Relaxed surfaces of ZnBe3O4 (I-42m)

Miller indices refer to the conventional cell with roughly a = 4.1 Å, c = 7.9 Å. A slab's termination, or an adsorbate's site, needn't be the most stable one. Unless it was free, the lattice is the bulk crystal's, which may come from another functional.

A (102) slab (24 Be, 32 O and 8 Zn atoms), relaxed in r2SCAN:
64
Lattice="4.021 0 0 0 11.2308 0 0 0 24.0613" pbc="T T F"
O 0.579 4.236 7.042
Zn 0.17 0.007 7.125
O 1.106 1.606 7.127
O 0.99 9.591 7.187
O 0.938 6.947 7.306
Be 0.163 2.799 7.372
Be 0.139 5.651 7.415
Be 0.198 8.301 7.408
Zn 1.99 4.185 8.38
O 2.907 8.377 8.363
Be 2.003 9.77 8.45
Be 2.005 1.354 8.476
O 3.084 2.617 8.543
Be 2.024 6.978 8.512
O 3.095 5.738 8.575
O 2.883 11.167 8.564
O 0.864 1.34 9.763
Be 4.012 2.743 9.944
O 1.128 9.901 9.893
Be 4.016 11.15 9.891
O 0.899 4.116 10.046
Be 4.016 5.533 9.984
O 1.101 6.8 9.983
Zn 4.008 8.361 9.967
O 2.892 5.523 11.214
Zn 2.005 1.298 11.295
O 3.128 2.851 11.319
Be 2.005 4.103 11.315
Be 1.997 9.723 11.308
O 3.124 10.971 11.3
Be 1.996 6.908 11.357
O 2.879 8.296 11.497
O 0.868 9.703 12.564
Be 4.015 2.665 12.746
O 1.118 3.917 12.742
Be 4.007 11.092 12.704
O 0.882 1.246 12.847
Zn 4.015 5.47 12.767
O 1.113 7.028 12.761
Be 4.007 8.277 12.753
O 2.909 2.652 14.015
Be 2.005 1.235 14.077
Be 2.002 4.026 14.117
Zn 1.998 9.638 14.094
O 3.112 11.199 14.078
Be 2.005 6.849 14.17
O 3.138 8.098 14.168
O 2.874 5.428 14.299
O 1.084 1.03 15.487
O 1.074 4.151 15.518
O 0.873 6.833 15.498
Be 0.014 11.022 15.549
Be 4.015 5.415 15.586
Be 4.013 8.229 15.612
Zn 4 2.583 15.681
O 0.896 9.623 15.698
Be 2.15 1.118 16.646
Be 2.173 3.969 16.689
Be 2.209 9.699 16.653
O 2.948 11.053 16.755
O 3.116 5.162 16.934
Zn 2.18 6.762 16.936
O 3 8.408 16.875
O 2.59 2.532 17.019

A (110) slab (12 Be, 16 O and 4 Zn atoms), relaxed in r2SCAN with the first 16 atoms held:
32
Lattice="4.8424 0 0 -1.5033 4.6031 0 0 0 24.0572" pbc="T T F"
O 3.973 0.63 9.813
Be 2.421 0 9.979
Be -0.752 2.302 9.979
O 0.801 2.932 10.145
Zn 0 0 11.401
O 1.801 0.655 11.401
Be 1.67 2.302 11.401
O 3.276 2.688 11.401
O 0.801 2.932 12.657
Be 2.421 0 12.822
Be -0.752 2.302 12.822
O 3.973 0.63 12.988
Be 0 0 14.244
O 1.606 0.386 14.244
Zn 1.67 2.302 14.244
O 3.47 2.956 14.244
O 0.668 3.028 6.978
O 3.93 0.662 7.26
Be -0.601 2.214 7.367
Be 1.048 4.487 7.367
Be 4.835 0.005 8.5
Zn 1.657 2.311 8.479
O 1.594 0.409 8.573
O 3.445 2.961 8.573
O 3.971 0.632 15.525
Be -0.748 2.299 15.693
Be 0.921 4.601 15.693
O 0.799 2.933 15.891
Be 1.843 2.176 16.827
O 1.761 0.678 17.003
O 3.241 2.718 17.003
Zn -1.426 4.547 17.063
